Relaxed structures: P-3m1 SnS2(0001) on R-3m Sb2Te2Se(0001)

4 cells of SnS2(0001) on 3 of Sb2Te2Se(0001), with [2-1-10] along [10-10]; the film is strained by −0.8% and −0.8% in the plane and +0.9% along its normal. The learned potential PET-MAD placed the film on the substrate, for up to three pairs of terminations. DFT then relaxed up to 6 Å on each side of the interface, with the rest of the substrate held and the rest of the film rigid, and the same atoms of each slab alone.

The interface (32 S, 18 Sb, 9 Se, 16 Sn and 18 Te atoms), relaxed in r2SCAN+rVV10:
93
Lattice="0 7.273 0 -6.2986 -3.6365 0 0 0 64.8" pbc="T T F"
Te -4.194 -0.001 6.644
Te -6.294 3.635 6.644
Te -2.095 3.635 6.644
Sb -6.295 1.214 8.367
Sb -2.096 1.213 8.367
Sb -4.195 4.85 8.367
Se -6.293 -1.21 10.164
Se -4.193 2.427 10.164
Se -2.094 6.063 10.164
Sb -4.199 0 11.957
Sb 0 0 11.957
Sb -2.099 3.636 11.957
Te -4.199 -2.424 13.692
Te -2.099 1.212 13.692
Te 0 4.849 13.692
Te -2.099 -1.212 16.801
Te -4.199 2.424 16.801
Te 0 2.424 16.801
Sb -4.199 0 18.535
Sb 0 0 18.535
Sb -2.099 3.636 18.535
Se -4.199 -2.424 20.317
Se -2.099 1.212 20.317
Se 0 4.849 20.317
Sb -2.099 -1.212 22.098
Sb -4.199 2.424 22.098
Sb 0 2.424 22.098
Te -4.199 0 23.832
Te 0 0 23.832
Te -2.099 3.636 23.832
Te -4.199 -2.424 26.941
Te -2.099 1.212 26.941
Te 0 4.849 26.941
Sb -2.099 -1.212 28.676
Sb -4.199 2.424 28.676
Sb 0 2.424 28.676
Se -2.1 3.659 30.449
Se -4.218 -0.011 30.45
Se -6.282 3.626 30.454
Sb -4.204 -2.424 32.246
Sb -2.104 1.214 32.23
Sb -0.002 4.849 32.251
Te -2.1 -1.174 33.959
Te -4.174 2.407 33.967
Te -0.033 2.404 33.961
S -2.209 1.321 37.338
S -5.342 -0.478 37.356
S -5.379 3.148 37.351
S -2.209 4.936 37.358
Sn -3.256 -0.497 38.828
Sn -0.112 1.327 38.823
Sn -3.264 3.136 38.826
Sn -0.111 4.96 38.84
S -4.313 -2.315 40.297
S -1.167 -0.495 40.302
S -4.306 1.328 40.303
S -1.159 3.132 40.301
S -5.363 -0.493 43.332
S -2.214 1.325 43.332
S -5.363 3.143 43.332
S -2.214 4.962 43.332
Sn -3.265 -0.493 44.807
Sn -0.116 1.325 44.807
Sn -3.265 3.143 44.807
Sn -0.116 4.961 44.807
S -4.316 -2.312 46.28
S -1.166 -0.494 46.28
S -4.316 1.325 46.28
S -1.166 3.143 46.28
S -5.363 -0.493 49.311
S -2.214 1.325 49.311
S -5.363 3.143 49.311
S -2.214 4.962 49.311
Sn -3.265 -0.493 50.786
Sn -0.116 1.325 50.786
Sn -3.265 3.143 50.786
Sn -0.116 4.961 50.786
S -4.316 -2.312 52.259
S -1.166 -0.494 52.259
S -4.316 1.325 52.259
S -1.166 3.143 52.259
S -5.364 -0.492 55.276
S -2.215 1.327 55.276
S -5.364 3.145 55.276
S -2.215 4.963 55.276
Sn -3.263 -0.491 56.749
Sn -0.114 1.327 56.749
Sn -3.263 3.145 56.749
Sn -0.114 4.963 56.749
S -4.314 -2.31 58.223
S -1.165 -0.492 58.223
S -4.314 1.326 58.223
S -1.165 3.144 58.223

The strained slab of P-3m1 SnS2(0001) alone (32 S and 16 Sn atoms), relaxed in r2SCAN+rVV10:
48
Lattice="0 7.273 0 -6.2986 -3.6365 0 0 0 34.56" pbc="T T F"
S -5.363 -0.488 6.854
S -2.215 1.329 6.855
S -5.364 3.147 6.855
S -2.215 4.966 6.855
Sn -3.263 -0.489 8.329
Sn -0.113 1.33 8.329
Sn -3.263 3.147 8.329
Sn -0.113 4.967 8.329
S -4.314 -2.309 9.802
S -1.165 -0.489 9.802
S -4.314 1.328 9.802
S -1.163 3.147 9.802
S -5.368 -0.496 12.815
S -2.219 1.322 12.815
S -5.368 3.14 12.815
S -2.219 4.958 12.815
Sn -3.27 -0.496 14.29
Sn -0.12 1.322 14.29
Sn -3.27 3.14 14.29
Sn -0.12 4.958 14.29
S -4.321 -2.315 15.763
S -1.171 -0.497 15.763
S -4.321 1.322 15.763
S -1.171 3.14 15.763
S -5.368 -0.496 18.794
S -2.219 1.322 18.794
S -5.368 3.14 18.794
S -2.219 4.958 18.794
Sn -3.27 -0.496 20.269
Sn -0.12 1.322 20.269
Sn -3.27 3.14 20.269
Sn -0.12 4.958 20.269
S -4.321 -2.315 21.742
S -1.171 -0.497 21.742
S -4.321 1.322 21.742
S -1.171 3.14 21.742
S -5.369 -0.495 24.759
S -2.22 1.324 24.759
S -5.369 3.142 24.759
S -2.22 4.96 24.759
Sn -3.268 -0.494 26.232
Sn -0.119 1.324 26.232
Sn -3.268 3.142 26.232
Sn -0.119 4.96 26.232
S -4.319 -2.313 27.706
S -1.17 -0.495 27.706
S -4.319 1.323 27.706
S -1.17 3.141 27.706
